Relaxed point defects in Ba2SnTiO6 (Fm-3m)

Each is one defect in a periodic cell, named by the atoms that it adds and removes. Nearby atoms may have rearranged, and its site needn't be the most stable one. Unless it was free, the lattice is the bulk crystal's, which may come from another functional.

Ti in place of one O atom (Ba12O35Sn6Ti7, charge +5, atomic moments summing to 0.9 μB), loosely relaxed in r2SCAN:
60
Lattice="8.1237 4.0619 -4.0619 4.0619 -8.1237 -4.0619 -4.0619 -4.0619 -8.1237" pbc="T T T"
Ba 6.125 -6.057 -14.176
O 2.014 -8.117 -12.162
Sn 4.09 -8.122 -12.162
O 6.159 -8.096 -12.154
O 8.128 -6.121 -12.157
Ti 6.097 -2.031 -12.168
Sn -0.019 -12.082 -12.145
O 4.088 -6.02 -12.132
Ti 3.968 -4.169 -12.074
O 6.116 -3.919 -12.079
O 4.214 -1.997 -12.079
O -0.008 -8.06 -10.166
O 0.027 -4.038 -10.161
Ba 2.025 -10.116 -10.101
O 4.065 -8.091 -10.099
Ba 2.033 -6.135 -10.145
Ba 6.124 -6.044 -10.113
O 4.047 -4.051 -10.131
O 8.158 -4.028 -10.05
Ba 2.128 -1.949 -10.137
O 4.101 0.033 -10.067
Ba 6.077 -2.072 -9.503
Ti 0.1 -3.96 -8.381
Ti 4.066 -8.035 -8.171
Sn 0.097 -8.158 -8.072
O 2.122 -8.1 -8.092
O 4.041 -6.141 -8.099
O 8.2 -6.021 -8.088
Sn 4.041 -4.084 -8.053
Ti 8.189 -4.124 -8.063
O 10.137 -4.047 -8.074
O 8.186 -2.013 -8.055
Ti 4.022 0.078 -8.094
O 6.131 0.059 -8.097
O -0.082 -5.998 -8.01
O -1.894 -4.154 -7.951
O 1.913 -4.104 -8.001
O 6.154 -4.119 -8.008
O 0.005 -2.131 -8.039
O 4.014 -2.002 -8.03
Sn 8.147 0.012 -7.866
O 4.133 0.055 -6.17
O 4.157 -8.138 -6.094
Ba 6.092 -6.066 -6.116
O 8.168 -4.068 -6.086
Ba 2.097 -1.966 -6.129
Ba 6.16 2.086 -6.075
Ba 2.065 -6.129 -6.024
O 4.077 -4.084 -6.001
Ba 6.104 -2.06 -6.023
O 8.214 0.086 -5.877
O 2.037 -4.066 -4.175
O 0.011 -2.032 -4.182
Sn 4.118 0.061 -4.153
Ti 4.156 -4.084 -4.079
O 4.162 -2.023 -4.122
O 2.03 0.089 -4.138
O 4.118 -6.004 -4.026
O 6.183 0.061 -4.014
Ba 2.095 -1.977 -2.65

Ti in place of one O atom (Ba12O35Sn6Ti7, charge -1, atomic moments summing to 1.1 μB), loosely relaxed in r2SCAN:
60
Lattice="8.1237 4.0619 -4.0619 4.0619 -8.1237 -4.0619 -4.0619 -4.0619 -8.1237" pbc="T T T"
Ba 6.094 -6.084 -14.232
O 1.968 -8.116 -12.192
Sn 4.06 -8.063 -12.198
O 4.035 -6.055 -12.214
O 8.131 -6.121 -12.177
Ti 4.039 -4.062 -12.217
O 6.018 -4.085 -12.168
Sn 8.087 -4.065 -12.187
O 3.967 -2.199 -12.203
O 6.129 -8.068 -12.143
O 0.056 -4 -10.283
O -0.043 -8.115 -10.21
Ba 2.005 -6.085 -10.173
Ba 6.077 -6.119 -10.16
O 4.015 -4.137 -10.179
Ba 2.076 -2.015 -10.186
Ba 2.011 -10.054 -10.143
O 4.027 -8.106 -10.125
O 8.111 -4.058 -10.099
O 3.968 0.004 -10
Ba 5.909 -2.361 -9.84
Ti 0.147 -3.839 -8.358
O 2.038 -8.105 -8.173
O -0.07 -6.084 -8.174
O 8.151 -6.029 -8.161
O 0.061 -1.915 -8.201
Ti 4.04 -8.118 -8.129
O 4.081 -6.173 -8.114
Sn -3.964 -4.054 -8.145
O 2.081 -4.131 -8.072
Sn 4.055 -4.126 -8.075
O 6.135 -4.145 -8.054
Ti 8.191 -4.091 -8.106
O 10.156 -4.071 -8.13
O 8.112 -2.098 -8.14
O 4.014 -2.022 -8.063
Ti 4.04 0.015 -8.138
O 6.019 -0.033 -8.117
Sn 8.087 -0.01 -8.134
Ti -1.386 -4.721 -7.474
O 3.961 -8.133 -6.229
O 8.151 -4.036 -6.169
Ba 1.992 -6.095 -6.103
Ba 6.084 -6.086 -6.112
O -0.066 -4.022 -6.114
Ba 2.006 -2.026 -6.114
Ba 6.076 -2.039 -6.08
O 4.037 0.016 -6.145
O 8.129 -0.023 -6.079
Ba 6.093 2.034 -6.116
O 4.08 -4.084 -6.026
O 3.96 -5.97 -4.065
Ti 4.041 -4.07 -4.081
O 2.039 -4.024 -4.092
O 4.028 -2.074 -4.094
O -0.044 -1.988 -4.082
O 6.128 -0.056 -4.13
O 1.967 -0.008 -4.084
Sn 4.058 -0.001 -4.136
Ba 2.012 -2.054 -2.144

Ti in place of one Ba atom (Ba11O36Sn6Ti7, charge +2), loosely relaxed in r2SCAN:
60
Lattice="8.1237 4.0619 -4.0619 4.0619 -8.1237 -4.0619 -4.0619 -4.0619 -8.1237" pbc="T T T"
Ba 6.086 -6.113 -14.22
Sn 4.025 -8.173 -12.21
O 1.957 -8.096 -12.237
O 7.938 -6.145 -12.2
Ti 4.058 -4.053 -12.154
Sn 8.115 -4.098 -12.22
O 6.019 -4.034 -12.192
O 4.042 -2.071 -12.222
Sn 0.021 -12.153 -12.137
O 6.11 -8.184 -12.141
O 4.068 -6.115 -12.09
O -0.057 -8.085 -10.226
Ba 1.984 -6.117 -10.186
Ba 6.106 -6.06 -10.184
O 4.053 -4.043 -10.202
Ba 2.04 -2.022 -10.174
Ba 6.082 -1.994 -10.199
O 3.861 -8.604 -10.132
O -0.02 -4.122 -10.138
O 8.164 -4.107 -10.147
O 4.006 -0.031 -10.093
O 2.079 -8.58 -8.338
O -0.014 -2.093 -8.332
O 6.125 0.502 -8.32
O 3.951 -6.19 -8.237
O -1.987 -4.122 -8.202
O 6.131 -4.13 -8.166
Ti -0.041 -3.985 -8.228
O 8.01 -2.071 -8.238
Ti 3.979 0.079 -8.172
O 0.069 -6.064 -8.063
O 8.128 -6.065 -8.106
Ti 8.111 -4.105 -8.143
O 1.957 -4.027 -8.1
Sn 4.054 -4.018 -8.137
O 10.103 -4.028 -8.139
O 4.18 -1.933 -8.125
Sn 8.157 -0.089 -8.064
Ti 4.164 -8.003 -8.015
O 4.015 -8.076 -6.179
O 8.111 -4.022 -6.18
O 4.121 0.029 -6.167
Ba 2.021 -6.071 -6.082
Ba 6.092 -6.055 -6.072
O 4.065 -4.113 -6.091
O -0.209 -3.569 -6.085
Ba 2.146 -2.058 -6.122
Ba 6.074 -2.061 -6.074
O 8.081 -0.057 -6.042
Ba 6.07 2.029 -6.007
Ti -1.237 -1.997 -5.331
O 4.044 -6.045 -4.092
O 2.04 -4.104 -4.117
O 4.025 -2.075 -4.097
O 1.948 0.04 -4.12
Sn 4.08 -0.02 -4.093
Ti 4.114 -4.133 -4.019
O 0.06 -1.988 -4.016
O 6.148 -0.028 -4.038
Ba 2.06 -2.064 -2.014

Ti in place of one Ba atom (Ba11O36Sn6Ti7, charge +1, atomic moments summing to 0.9 μB), loosely relaxed in r2SCAN:
60
Lattice="8.1237 4.0619 -4.0619 4.0619 -8.1237 -4.0619 -4.0619 -4.0619 -8.1237" pbc="T T T"
Ba 6.082 -6.105 -14.232
Sn 4.033 -8.157 -12.21
O 6.117 -8.17 -12.155
O 1.962 -8.103 -12.232
O 7.976 -6.142 -12.209
Ti 4.059 -4.057 -12.169
Sn 8.107 -4.087 -12.215
O 6.022 -4.038 -12.194
O 4.045 -2.066 -12.215
Sn 0.017 -12.156 -12.148
O 4.067 -6.093 -12.11
O -0.046 -8.093 -10.225
Ba 1.987 -6.113 -10.185
Ba 6.1 -6.072 -10.185
O 4.053 -4.049 -10.2
Ba 2.033 -2.033 -10.167
Ba 6.094 -1.991 -10.188
O 3.903 -8.509 -10.141
O -0.022 -4.108 -10.13
O 8.156 -4.103 -10.136
O 4.005 -0.035 -10.105
O 2.055 -8.487 -8.286
O -0.019 -2.089 -8.288
O 6.094 0.399 -8.29
O 3.968 -6.204 -8.221
O -1.989 -4.119 -8.202
O 6.132 -4.121 -8.161
Ti -0.045 -3.989 -8.173
O 8.031 -2.064 -8.211
Ti 4.025 0.075 -8.179
O 0.062 -6.064 -8.067
O 8.125 -6.061 -8.111
Ti 8.108 -4.094 -8.144
O 1.968 -4.039 -8.112
Sn 4.057 -4.037 -8.139
O 10.1 -4.03 -8.141
O 4.162 -1.946 -8.131
Sn 8.148 -0.044 -8.102
Ti 4.137 -8.064 -8.04
O 4.019 -8.084 -6.17
O 8.112 -4.026 -6.173
O 4.105 0.03 -6.159
Ba 2.01 -6.06 -6.078
Ba 6.092 -6.062 -6.081
O 4.069 -4.117 -6.093
O -0.16 -3.686 -6.116
Ba 2.136 -2.068 -6.122
Ba 6.073 -2.053 -6.082
O 8.093 -0.05 -6.042
Ba 6.077 2.018 -6.018
Ti -1.344 -1.918 -5.41
O 4.056 -6.048 -4.083
O 2.059 -4.108 -4.102
O 4.031 -2.076 -4.093
O 1.952 0.024 -4.108
Sn 4.076 -0.019 -4.081
Ti 4.111 -4.131 -4.022
O 0.043 -2 -4.02
O 6.148 -0.02 -4.046
Ba 2.057 -2.066 -2.02

Sn in place of one O atom (Ba12O35Sn7Ti6, charge +2), loosely relaxed in r2SCAN:
60
Lattice="8.1237 4.0619 -4.0619 4.0619 -8.1237 -4.0619 -4.0619 -4.0619 -8.1237" pbc="T T T"
Ba 6.035 -6.06 -14.195
O 1.969 -8.157 -12.154
Sn 4.044 -8.171 -12.204
O 6.087 -8.227 -12.178
O 4.079 -6.062 -12.208
Ti 4.044 -4.053 -12.204
O 6.025 -4.009 -12.163
O 4.081 -2.032 -12.167
O 8.047 -6.142 -12.14
Sn 8.076 -4.106 -12.148
Ba 2.167 -6.225 -10.312
O 0.208 -4.155 -10.26
O -0.053 -8.103 -10.178
Ba 6.076 -6.141 -10.188
O 4.016 -4.083 -10.201
Ba 2.056 -2.003 -10.185
O 4.062 -8.152 -10.095
O 8.093 -4.042 -10.093
Ba 6.034 -2.185 -10.058
O 3.958 0.017 -10.058
Ba 1.913 -9.85 -9.821
Ti 0.561 -4.44 -8.53
O 0.186 -6.156 -8.192
O -0.204 -2.164 -8.171
Ti 4.096 -8.107 -8.067
O 4.04 -6.141 -8.134
O 8.126 -6.063 -8.129
Sn 4.132 -4.068 -8.127
O 6.154 -4.098 -8.148
Ti 8.112 -4.067 -8.132
O 10.042 -4.053 -8.13
Sn 12.03 -4.015 -8.081
O 8.079 -2.078 -8.128
O 4.139 -1.984 -8.132
Ti 4.043 -0.046 -8.138
Sn 8.068 0.004 -8.139
O 6.007 0.05 -8.128
O 2.077 -8.108 -8.025
O 2.173 -3.886 -7.94
Sn -1.567 -3.695 -7.751
Ba 6.071 -5.998 -6.253
O -0.228 -4.081 -6.197
O 8.095 -4.083 -6.152
O 4.025 -0.014 -6.171
O 4.104 -8.085 -6.095
Ba 1.998 -2.021 -6.068
Ba 6.103 -2.026 -6.095
O 8.126 0.017 -6.051
Ba 6.084 2.026 -6.079
Ba 2.04 -6.096 -6.049
O 4.141 -4.079 -6.037
Sn 4.079 -0.018 -4.159
Ti 4.053 -4.071 -4.1
O 2.009 -4.033 -4.132
O 4.055 -2.086 -4.097
O 6.167 -0.002 -4.125
O 3.95 -5.99 -4.047
O -0.018 -1.965 -4.034
O 1.994 0.014 -4.014
Ba 2.008 -2.114 -2.115

Sn in place of one O atom (Ba12O35Sn7Ti6, charge +4), loosely relaxed in r2SCAN:
60
Lattice="8.1237 4.0619 -4.0619 4.0619 -8.1237 -4.0619 -4.0619 -4.0619 -8.1237" pbc="T T T"
Ba 6.05 -6.057 -14.205
O 2 -8.143 -12.178
Sn 4.083 -8.083 -12.182
O 6.144 -8.107 -12.2
O 8.119 -6.16 -12.191
O 4.033 -6.021 -12.174
Ti 4.096 -4.14 -12.18
O 6.014 -4.08 -12.209
Sn 8.075 -4.096 -12.181
O 4.431 -1.92 -12.186
O -0.031 -8.123 -10.221
Ba 2.028 -6.116 -10.165
O 4.068 -4.058 -10.18
Ba 2.122 -1.979 -10.184
O 4.096 0.01 -10.185
Ba 1.994 -10.087 -10.095
O 4.06 -8.101 -10.105
Ba 6.107 -6.117 -10.137
O 8.063 -4.077 -10.099
O -0.076 -4.077 -9.991
Ba 6.046 -2.252 -9.753
Ti 4.055 -8.099 -8.151
Sn -1.914 -4.914 -8.189
O 6.008 -0.027 -8.153
Sn 8.055 -0.03 -8.177
O 2.033 -8.066 -8.119
O 4.059 -6.158 -8.098
O 8.089 -6.058 -8.073
O -0.248 -6.032 -8.13
O 2.093 -4.104 -8.096
Sn 4.115 -4.098 -8.085
Ti 8.078 -4.116 -8.068
O 9.984 -4.119 -8.145
Sn 11.899 -3.912 -8.132
Ti 0.367 -3.813 -8.113
O 8.104 -2.094 -8.109
O 0.063 -2.035 -8.12
O 4.021 -2.01 -8.086
Ti 4.049 0.025 -8.084
O 6.139 -4.116 -8.036
O -0.128 -4.089 -6.274
O 4.115 -8.137 -6.083
Ba 1.962 -6.111 -6.104
Ba 6.082 -6.069 -6.126
O 8.124 -4.063 -6.116
Ba 6.095 -1.993 -6.053
Ba 2.102 -1.944 -6.061
O 4.068 0.018 -6.135
Ba 6.075 2.019 -6.13
O 4.078 -4.063 -6.028
O 8.085 0.015 -6.045
O 2.009 -4.09 -4.196
O 4.058 -6.007 -4.081
Ti 4.146 -4.064 -4.111
O 4.113 -2.057 -4.073
O -0.069 -1.999 -4.124
O 1.981 -0.031 -4.047
Sn 4.08 0.022 -4.03
O 6.165 0.108 -4.009
Ba 1.984 -2.305 -2.49

Sn in place of one O atom (Ba12O35Sn7Ti6, charge +6), loosely relaxed in r2SCAN:
60
Lattice="8.1237 4.0619 -4.0619 4.0619 -8.1237 -4.0619 -4.0619 -4.0619 -8.1237" pbc="T T T"
Ba 6.089 -6.038 -14.229
O 2 -8.058 -12.183
O 6.147 -8.089 -12.193
Sn 4.091 -8.029 -12.192
O 8.084 -6.157 -12.202
O 4.151 -5.936 -12.165
Sn 8.233 -4.179 -12.164
O 6.185 -3.699 -12.177
O 4.623 -1.734 -12.198
Ti 4.01 -4.124 -12.127
O -0.043 -8.108 -10.248
Ba 2.025 -6.115 -10.169
O 4.065 -4.012 -10.19
Ba 2.115 -1.897 -10.163
Ba 2.008 -10.1 -10.118
O 4.053 -8.051 -10.138
Ba 6.105 -6.064 -10.124
O 4.077 0.025 -10.149
O 8.11 -4.135 -10.044
O -0.727 -4.327 -9.587
Ba 5.918 -2.178 -9.578
Ti 4.033 -8.026 -8.186
Sn -1.514 -5.728 -8.174
O 2.147 -8.229 -8.118
O 0.353 -6.226 -8.098
O 3.994 -6.135 -8.129
Ti 8.106 -4.103 -8.081
O 10.062 -4.096 -8.115
O 2.019 -4.011 -8.113
Sn 12.017 -3.915 -8.143
Ti 0.257 -3.735 -8.138
O 8.084 -2.098 -8.111
O 0.009 -1.979 -8.141
O 6.019 -0.005 -8.099
Ti 4.017 0.055 -8.12
O 8.156 -6.102 -7.951
O 6.128 -4.161 -8.016
Sn 4.057 -4.093 -8.048
O 3.988 -2 -8.033
Sn 8.031 -0.067 -8.021
O -0.867 -4.305 -6.781
O 4.084 0.062 -6.182
O 4.111 -8.109 -6.135
Ba 2.019 -6.126 -6.054
Ba 6.062 -6.05 -6.135
O 8.138 -4.007 -6.106
Ba 2.105 -1.923 -6.104
Ba 6.106 2.044 -6.111
O 4.051 -4.052 -6.002
Ba 6.069 -2.031 -6.036
O 8.106 0.068 -5.954
O 1.941 -4.152 -4.251
O -0.043 -2.103 -4.281
Sn 4.056 0.04 -4.182
O 4.179 -6.021 -4.072
Ti 4.17 -4.07 -4.069
O 4.108 -1.987 -4.061
O 1.992 0.043 -4.128
O 6.169 0.107 -3.962
Ba 1.857 -2.161 -2.694

Sn in place of one O atom (Ba12O35Sn7Ti6, charge -2), loosely relaxed in r2SCAN:
60
Lattice="8.1237 4.0619 -4.0619 4.0619 -8.1237 -4.0619 -4.0619 -4.0619 -8.1237" pbc="T T T"
Ba 6.043 -6.044 -14.165
O 1.999 -8.197 -12.175
Sn 4.077 -8.142 -12.169
O 4.067 -6.082 -12.198
O 8.12 -6.1 -12.163
Ti 4.025 -4.037 -12.189
O 6.051 -4.004 -12.204
O 3.816 -2.194 -12.208
O 6.144 -8.052 -12.086
O -0.004 -8.119 -10.196
Ba 2.067 -6.126 -10.183
Ba 6.094 -6.126 -10.174
O 0.291 -4.058 -10.17
O 4.101 -4.081 -10.209
O 4.07 -8.123 -10.103
O 8.091 -4.067 -10.104
Ba 2.029 -2.053 -10.134
Ba 2.033 -10.026 -10.02
Ba 6.091 -2.142 -10.047
O 3.817 0.018 -9.993
O 2.071 -8.133 -8.157
Ti 4.025 0 -8.152
O 6.05 0.017 -8.182
Sn 0.004 -8.091 -8.121
Ti 4.052 -8.117 -8.082
O 0.262 -6.092 -8.125
O 4.125 -6.137 -8.134
O 8.107 -6.048 -8.132
Sn -2.006 -4.061 -8.127
Ti 0.286 -4.062 -8.131
O 2.184 -4.063 -8.118
Sn 4.133 -4.064 -8.124
O 6.147 -4.061 -8.129
Ti 8.063 -4.062 -8.125
O 9.946 -4.063 -8.124
Sn 11.862 -4.061 -8.128
O 8.089 -2.084 -8.121
O 0.287 -2.016 -8.133
O 4.104 -1.978 -8.106
O 3.823 -8.146 -6.237
Ba 6.114 -5.982 -6.205
Ba 2.034 -6.067 -6.12
O 0.258 -4.065 -6.095
O 4.127 -4.055 -6.05
O 8.105 -4.054 -6.141
Ba 2.066 -2.006 -6.063
Ba 6.092 -2.014 -6.063
O 4.065 0.011 -6.105
O 8.121 -0.027 -6.087
Ba 6.041 1.977 -6.144
Sn 0.004 -4.067 -4.096
Ti 4.052 -4.105 -4.07
O 2.07 -4.03 -4.056
O 4.068 -2.084 -4.065
O -0.004 -1.992 -4.067
O 6.144 -0.103 -4.136
O 3.825 -5.95 -4.041
O 1.999 -0.012 -3.987
Sn 4.077 -0.019 -4.045
Ba 2.031 -2.168 -2.163

Sn in place of one O atom (Ba12O35Sn7Ti6, charge +3, atomic moments summing to 0.9 μB), loosely relaxed in r2SCAN:
60
Lattice="8.1237 4.0619 -4.0619 4.0619 -8.1237 -4.0619 -4.0619 -4.0619 -8.1237" pbc="T T T"
Ba 6.057 -6.074 -14.204
Sn 4.055 -8.166 -12.207
O 6.104 -8.229 -12.218
O 4.074 -6.063 -12.208
Ti 4.048 -4.082 -12.21
O 6.008 -4.015 -12.168
O 4.075 -2.034 -12.18
O 1.982 -8.163 -12.141
O 8.046 -6.132 -12.146
Sn 8.047 -4.066 -12.137
Ba 2.162 -6.191 -10.292
O -0.054 -8.088 -10.174
Ba 6.088 -6.141 -10.2
O 0.111 -4.135 -10.216
O 4.03 -4.084 -10.203
Ba 2.068 -2.001 -10.205
O 4.074 -8.15 -10.106
O 8.083 -4.039 -10.093
Ba 6.033 -2.196 -10.054
O 4.061 0.009 -10.119
Ba 1.919 -9.783 -9.767
Ti 0.5 -4.354 -8.476
O 0.064 -6.079 -8.174
O -0.181 -2.219 -8.165
Ti 4.137 -8.097 -8.081
O 4.077 -6.153 -8.135
O 8.121 -6.069 -8.139
Sn 4.149 -4.075 -8.13
O 6.157 -4.093 -8.137
Ti 8.098 -4.071 -8.134
O 10.02 -4.052 -8.133
Sn 11.979 -4.058 -8.127
O 8.079 -2.073 -8.128
O 4.114 -1.992 -8.14
Ti 4.063 -0.04 -8.134
Sn 8.075 0 -8.13
O 6.011 0.051 -8.138
O 2.051 -8.052 -8.026
O 2.174 -3.984 -8.003
Sn -1.641 -3.613 -7.626
Ba 6.087 -6.004 -6.247
O -0.2 -4.077 -6.219
O 4.033 -0.024 -6.18
O 4.116 -8.099 -6.106
O 8.093 -4.096 -6.143
Ba 2.022 -2.033 -6.085
Ba 6.107 -2.029 -6.096
Ba 6.071 2.011 -6.086
Ba 2.039 -6.105 -6.049
O 4.123 -4.086 -6.039
O 8.117 0.007 -6.049
Sn 4.085 -0.019 -4.151
O 4.051 -6.05 -4.052
O 2.031 -4.056 -4.128
Ti 4.068 -4.064 -4.096
O 4.065 -2.095 -4.092
O 6.154 -0.004 -4.095
O -0.015 -1.97 -4.042
O 1.999 -0.008 -4.036
Ba 1.999 -2.116 -2.108

Sn in place of one O atom (Ba12O35Sn7Ti6, charge +1, atomic moments summing to 0.7 μB), loosely relaxed in r2SCAN:
60
Lattice="8.1237 4.0619 -4.0619 4.0619 -8.1237 -4.0619 -4.0619 -4.0619 -8.1237" pbc="T T T"
Ba 6.038 -6.051 -14.191
Sn 4.077 -8.178 -12.199
O 6.135 -8.127 -12.151
O 4.075 -6.089 -12.202
Ti 4.029 -4.05 -12.211
Sn 8.089 -4.075 -12.157
O 6.029 -4.003 -12.166
O 3.958 -2.128 -12.189
O 1.982 -8.189 -12.145
O 8.082 -6.118 -12.137
Ba 2.155 -6.215 -10.29
O -0.051 -8.1 -10.177
Ba 6.085 -6.129 -10.187
O 0.241 -4.157 -10.225
O 4.011 -4.091 -10.193
Ba 2.041 -2.005 -10.166
O 4.076 -8.141 -10.081
O 8.099 -4.035 -10.104
Ba 6.031 -2.178 -10.062
O 3.922 0.009 -10.025
Ba 1.945 -9.881 -9.845
Ti 0.502 -4.339 -8.45
O 0.192 -6.11 -8.193
O 6.157 -4.084 -8.157
O 0.119 -2.086 -8.216
O 8.087 -2.074 -8.151
Sn 8.065 0.004 -8.167
Ti 4.098 -8.101 -8.064
O 4.083 -6.141 -8.123
O 8.125 -6.068 -8.125
Sn 4.143 -4.07 -8.124
Ti 8.102 -4.053 -8.134
O 10.021 -4.069 -8.134
Sn 11.988 -4.068 -8.073
O 4.113 -1.993 -8.12
Ti 4.03 -0.033 -8.131
O 6.013 0.034 -8.121
O 2.086 -8.084 -8.041
O 2.186 -3.974 -7.898
Sn -1.728 -3.738 -7.849
Ba 6.115 -5.981 -6.236
O -0.288 -4.066 -6.248
O 8.097 -4.046 -6.171
O 4.072 -8.099 -6.11
Ba 2.047 -6.104 -6.055
Ba 2.001 -2.012 -6.083
Ba 6.105 -2.024 -6.089
O 4.031 -0.012 -6.149
O 8.125 -0.005 -6.067
Ba 6.061 2.009 -6.094
O 4.168 -4.08 -6.033
O 1.992 -4.015 -4.163
Ti 4.068 -4.096 -4.098
O 4.056 -2.094 -4.082
O 6.151 -0.052 -4.124
Sn 4.079 -0.031 -4.133
O 3.874 -5.98 -4.041
O -0.024 -1.967 -4.037
O 2.004 0.001 -3.994
Ba 2.005 -2.128 -2.12

Sn in place of one O atom (Ba12O35Sn7Ti6, charge +5, atomic moments summing to 0.8 μB), loosely relaxed in r2SCAN:
60
Lattice="8.1237 4.0619 -4.0619 4.0619 -8.1237 -4.0619 -4.0619 -4.0619 -8.1237" pbc="T T T"
Ba 6.08 -6.053 -14.227
O 2.014 -8.099 -12.174
Sn 4.096 -8.074 -12.187
O 6.154 -8.105 -12.196
O 8.058 -6.121 -12.18
O 4.156 -5.961 -12.17
Ti 4.002 -4.097 -12.133
O 6.124 -3.63 -12.113
O 4.229 -1.941 -12.094
O -0.059 -8.153 -10.254
Ba 2.047 -6.121 -10.191
Ba 2.116 -1.935 -10.164
Ba 2.016 -10.124 -10.12
O 4.066 -8.077 -10.123
Ba 6.106 -6.068 -10.122
O 4.047 -4.062 -10.141
O -0.077 -4.044 -10.092
O 8.09 -4.032 -10.08
O 4.122 0.022 -10.146
Ba 5.945 -2.205 -9.485
O 0.122 -6.089 -8.323
Ti 0.282 -3.843 -8.282
Ti 4.042 -8.064 -8.181
Sn 0.046 -8.161 -8.132
O 2.094 -8.15 -8.123
O 4.006 -6.167 -8.094
O 8.163 -6.036 -8.091
Sn -1.803 -5.606 -8.054
Ti 8.12 -4.121 -8.077
O 10.042 -4.03 -8.11
Sn 12.01 -3.96 -8.138
O 8.083 -2.058 -8.069
O 0.017 -2.048 -8.116
O 6.019 0.022 -8.068
Ti 4.021 0.069 -8.075
O 6.127 -4.172 -7.984
Sn 4.06 -4.12 -8.04
O 2.022 -4.043 -8.025
O 3.985 -2.009 -8.005
Sn 8.048 -0.028 -8.016
O -0.722 -4.316 -6.703
O 4.121 -8.166 -6.109
Ba 1.961 -6.114 -6.081
Ba 6.084 -6.09 -6.122
O 8.14 -4.048 -6.107
Ba 2.084 -1.951 -6.099
O 4.069 0.056 -6.143
Ba 6.095 2.061 -6.11
O 4.069 -4.09 -6.003
Ba 6.082 -2.026 -6.006
O 8.149 0.065 -5.959
O 1.959 -4.12 -4.239
O -0.039 -2.058 -4.21
O 4.153 -6.046 -4.093
Ti 4.172 -4.093 -4.091
O 4.122 -2.04 -4.106
O 1.984 0.035 -4.106
Sn 4.073 0.042 -4.087
O 6.181 0.085 -4.009
Ba 2.001 -2.156 -2.635

Sn in place of one O atom (Ba12O35Sn7Ti6, charge -1, atomic moments summing to 0.7 μB), loosely relaxed in r2SCAN:
60
Lattice="8.1237 4.0619 -4.0619 4.0619 -8.1237 -4.0619 -4.0619 -4.0619 -8.1237" pbc="T T T"
Ba 6.04 -6.044 -14.164
O 1.996 -8.2 -12.172
Sn 4.076 -8.146 -12.172
O 4.07 -6.08 -12.195
O 8.111 -6.106 -12.169
Ti 4.03 -4.033 -12.187
O 6.047 -3.998 -12.208
O 3.846 -2.175 -12.209
O 6.139 -8.092 -12.097
O -0.006 -8.114 -10.197
Ba 2.076 -6.133 -10.197
Ba 6.096 -6.129 -10.181
O 4.1 -4.079 -10.207
O 4.07 -8.131 -10.105
O 0.273 -4.074 -10.149
O 8.091 -4.059 -10.108
Ba 2.031 -2.047 -10.142
Ba 2.032 -10.025 -10.017
Ba 6.088 -2.152 -10.027
O 3.829 0.023 -10.006
O 2.058 -8.121 -8.167
Ti 4.027 -0.003 -8.155
O 6.048 0.02 -8.19
Sn -0.004 -8.09 -8.123
Ti 4.057 -8.117 -8.085
O 0.198 -6.056 -8.14
O 4.117 -6.139 -8.133
O 8.107 -6.05 -8.127
Sn -1.992 -4.058 -8.127
Ti 0.347 -4.062 -8.128
O 2.196 -4.066 -8.118
Sn 4.15 -4.064 -8.124
O 6.154 -4.066 -8.124
Ti 8.064 -4.062 -8.126
O 9.943 -4.062 -8.125
Sn 11.855 -4.06 -8.129
O 0.218 -2.059 -8.116
O 8.091 -2.082 -8.123
O 4.101 -1.982 -8.108
O 3.829 -8.148 -6.233
Ba 6.113 -5.979 -6.216
Ba 2.034 -6.077 -6.109
O 8.106 -4.065 -6.136
O 0.251 -4.047 -6.111
Ba 2.075 -1.995 -6.052
Ba 6.098 -2.007 -6.061
O 4.067 0.008 -6.109
O 8.117 -0.017 -6.082
Ba 6.039 1.977 -6.146
O 4.119 -4.057 -6.048
Sn 0.002 -4.065 -4.095
Ti 4.06 -4.102 -4.069
O 4.072 -2.084 -4.063
O -0.008 -1.988 -4.07
O 6.149 -0.086 -4.116
O 3.85 -5.962 -4.041
O 2.071 -4.027 -4.047
O 1.996 -0.014 -3.985
Sn 4.081 -0.016 -4.045
Ba 2.03 -2.161 -2.168

Sn in place of one Ba atom (Ba11O36Sn7Ti6, charge +2), loosely relaxed in r2SCAN:
60
Lattice="8.1237 4.0619 -4.0619 4.0619 -8.1237 -4.0619 -4.0619 -4.0619 -8.1237" pbc="T T T"
Ba 5.917 -6.107 -14.193
O 6.172 -8.11 -12.296
O 8.138 -6.086 -12.35
O 3.966 -6.096 -12.172
Ti 4.023 -4.057 -12.172
Sn 4.042 -8.18 -12.128
O 5.994 -4.072 -12.121
Sn 8.041 -4.022 -12.129
O 4.041 -2.051 -12.127
O 1.989 -8.474 -11.712
Sn 1.202 -9.799 -10.177
O -0.166 -8.217 -10.19
Ba 6.078 -6.068 -10.151
O 4.003 -4.074 -10.21
Ba 6.087 -1.98 -10.155
O 4.452 0.378 -10.161
O 4.28 -8.105 -10.094
Ba 2.011 -6.076 -10.132
O 0.058 -4.076 -10.117
O 8.209 -4.073 -10.099
Ba 1.996 -2.063 -10.148
O 1.997 -8.471 -8.599
O -1.973 -4.084 -8.254
Ti 4.134 -8.188 -8.199
O 6.115 -4.061 -8.168
O 0.071 -2.109 -8.157
O 4.062 -1.939 -8.19
Sn 8.05 0.037 -8.152
O 4.001 -6.187 -8.128
O 0.042 -6.075 -8.116
O 8.105 -6.033 -8.123
O 2.01 -4.069 -8.051
Sn 4.048 -4.085 -8.149
Ti 8.1 -4.067 -8.092
Ti -0.051 -4.007 -8.089
O 8.095 -2.068 -8.123
O 10.104 -4.042 -7.996
Ti 4.062 -0.025 -8.044
O 6.015 -0.001 -7.996
O 3.928 -8.106 -6.161
O 3.985 0.028 -6.15
Ba 1.992 -6.089 -6.1
Ba 6.081 -6.115 -6.083
O -0.052 -4.069 -6.149
O 7.981 -4.078 -6.092
Ba 1.978 -2.042 -6.142
Ba 6.11 -2.013 -6.102
Ba 6.094 2.048 -6.113
O 4.157 -4.071 -6.019
O 8.151 0.018 -6.042
O 2.064 -4.071 -4.157
Ti 3.909 -3.99 -4.156
Sn 4.061 -8.114 -4.089
O 4.103 -2.116 -4.072
O 6.121 0.015 -4.123
O 0.092 -1.986 -4.028
O 2.002 -0.015 -3.99
Sn 4.065 0.013 -4.043
O 4.094 -6.025 -3.937
Ba 2.012 -2.026 -2.003
